Relaxed surfaces of Cu3As (Pmmn)

Miller indices refer to the conventional cell with roughly a = 4.1 Å, b = 5.2 Å, c = 4.8 Å. A slab's termination, or an adsorbate's site, needn't be the most stable one. Unless it was free, the lattice is the bulk crystal's, which may come from another functional.

A (001) slab (6 As and 18 Cu atoms), relaxed in r2SCAN:
24
Lattice="4.2355 0 0 0 5.2186 0 0 0 26.5347" pbc="T T F"
As 1.059 1.305 7.073
Cu 1.059 3.914 7.235
Cu 3.177 0.028 7.874
Cu 3.177 2.582 7.874
Cu 1.059 0.038 9.331
Cu 1.059 2.571 9.331
As 3.177 3.914 10.119
Cu 3.177 1.305 10.168
Cu 1.059 3.914 11.704
As 1.059 1.305 11.757
Cu 3.177 0.002 12.551
Cu 3.177 2.607 12.551
Cu 1.059 2.611 13.984
Cu 1.059 5.217 13.984
Cu 3.177 1.305 14.831
As 3.177 3.914 14.778
As 1.059 1.305 16.416
Cu 1.059 3.914 16.366
Cu 3.177 2.647 17.204
Cu 3.177 5.181 17.204
Cu 1.059 2.637 18.661
Cu 1.059 5.191 18.661
Cu 3.177 1.305 19.3
As 3.177 3.914 19.462

A (110) slab (8 As and 24 Cu atoms), relaxed in r2SCAN with the first 10 atoms held:
32
Lattice="4.6418 0 0 0 6.7211 0 0 0 27.2945" pbc="T T F"
As 3.836 1.68 12.003
As 0.806 5.041 12.003
Cu 1.616 2.702 12.832
Cu 3.025 6.062 12.832
Cu 0.765 0.346 13.647
Cu 3.876 3.706 13.647
Cu 3.025 1.35 14.462
Cu 1.616 4.711 14.462
As 0.806 2.372 15.292
As 3.836 5.732 15.292
As 2.836 4.877 7.5
Cu 0.391 6.029 7.774
Cu 0.206 3.715 8.246
Cu 2.798 0.413 8.356
As 0.608 1.444 8.667
Cu 2.627 2.888 8.934
Cu 1.772 5.222 9.703
Cu 4.1 6.259 10.313
Cu 0.707 3.02 10.569
Cu 1.865 0.794 10.813
Cu 3.111 3.97 11.265
Cu 1.531 0.082 16.03
Cu 2.777 3.258 16.481
Cu 3.934 1.032 16.725
Cu 0.542 4.514 16.981
Cu 2.87 5.551 17.591
Cu 2.015 1.164 18.36
As 4.034 2.608 18.627
Cu 1.844 3.639 18.939
Cu 4.436 0.337 19.049
Cu 4.251 4.744 19.52
As 1.805 5.896 19.795

A (110) slab (12 As and 36 Cu atoms), relaxed in r2SCAN with the first 10 atoms held:
48
Lattice="4.6418 0 0 0 6.7211 0 0 0 33.8718" pbc="T T F"
As 0.806 2.372 15.292
As 3.836 5.732 15.292
Cu 1.616 0.033 16.121
Cu 3.025 3.393 16.121
Cu 3.876 1.037 16.936
Cu 0.765 4.398 16.936
Cu 1.616 2.042 17.751
Cu 3.025 5.402 17.751
As 3.836 3.063 18.58
As 0.806 6.424 18.58
As 2.854 4.862 7.476
Cu 0.448 6.008 7.728
Cu 2.825 0.406 8.292
Cu 0.18 3.719 8.305
As 0.6 1.434 8.66
Cu 2.601 2.873 8.94
Cu 1.808 5.207 9.691
Cu 4.123 6.183 10.217
Cu 0.7 2.994 10.62
Cu 1.937 0.833 10.69
Cu 3.077 3.912 11.301
As 0.8 5.05 11.96
As 3.807 1.682 12.058
Cu 2.955 6.13 12.581
Cu 1.611 2.641 12.931
Cu 0.719 0.312 13.599
Cu 3.898 3.699 13.722
Cu 1.662 4.768 14.421
Cu 3.028 1.276 14.453
Cu 1.614 4.159 19.418
Cu 2.98 0.667 19.451
Cu 0.744 1.736 20.15
Cu 3.923 5.123 20.273
Cu 3.031 2.794 20.941
Cu 1.687 6.026 21.291
As 0.834 3.753 21.814
As 3.842 0.385 21.911
Cu 1.565 1.523 22.571
Cu 2.705 4.601 23.182
Cu 3.942 2.441 23.252
Cu 0.519 5.973 23.654
Cu 2.834 0.228 24.181
Cu 2.041 2.562 24.932
As 4.042 4.001 25.212
Cu 4.462 1.716 25.567
Cu 1.817 5.029 25.58
Cu 4.194 6.148 26.144
As 1.788 0.573 26.396

A (100) slab (6 As and 18 Cu atoms), relaxed in r2SCAN:
24
Lattice="4.6418 0 0 0 5.2186 0 0 0 24.7286" pbc="T T F"
As 0.853 3.914 6.999
Cu 0.787 1.305 7.158
Cu 3.048 2.62 7.155
Cu 3.048 5.208 7.155
As 3.83 1.305 9.159
Cu 1.604 2.65 9.224
Cu 3.961 3.914 9.2
Cu 1.604 5.178 9.224
Cu 3.032 0.006 11.29
Cu 0.768 1.305 11.301
Cu 3.032 2.603 11.29
As 0.801 3.914 11.362
As 3.841 1.305 13.367
Cu 1.61 2.615 13.439
Cu 3.874 3.914 13.427
Cu 1.61 5.213 13.439
Cu 3.038 0.04 15.504
Cu 0.681 1.305 15.528
Cu 3.038 2.569 15.504
As 0.811 3.914 15.57
Cu 1.593 0.01 17.573
Cu 1.593 2.599 17.573
Cu 3.854 3.914 17.571
As 3.789 1.305 17.729

A (101) slab (8 As and 24 Cu atoms), relaxed in r2SCAN:
32
Lattice="5.2186 0 0 0 6.2838 0 0 0 26.1765" pbc="T T F"
As 1.305 6.104 7.242
Cu 3.914 6.095 7.33
Cu 0.009 1.765 8.191
Cu 2.6 1.765 8.191
Cu 2.611 4.331 8.588
Cu 5.217 4.331 8.588
Cu 1.305 0.051 9.749
As 3.914 0.016 9.854
Cu 3.914 2.734 10.089
As 1.305 2.805 10.126
Cu 0.019 4.716 11.276
Cu 2.59 4.716 11.276
Cu 0.004 0.955 11.811
Cu 2.605 0.955 11.811
As 3.914 2.957 12.738
Cu 1.305 2.976 12.815
As 1.305 5.608 13.438
Cu 3.914 5.588 13.361
Cu 2.614 1.326 14.366
Cu 5.214 1.326 14.366
Cu 2.629 3.849 14.901
Cu 5.199 3.849 14.901
Cu 1.305 5.83 16.087
As 3.914 5.76 16.05
As 1.305 2.265 16.323
Cu 3.914 2.229 16.427
Cu 0.002 4.234 17.588
Cu 2.607 4.234 17.588
Cu 2.619 0.515 17.985
Cu 5.209 0.515 17.985
Cu 1.305 2.47 18.846
As 3.914 2.46 18.934
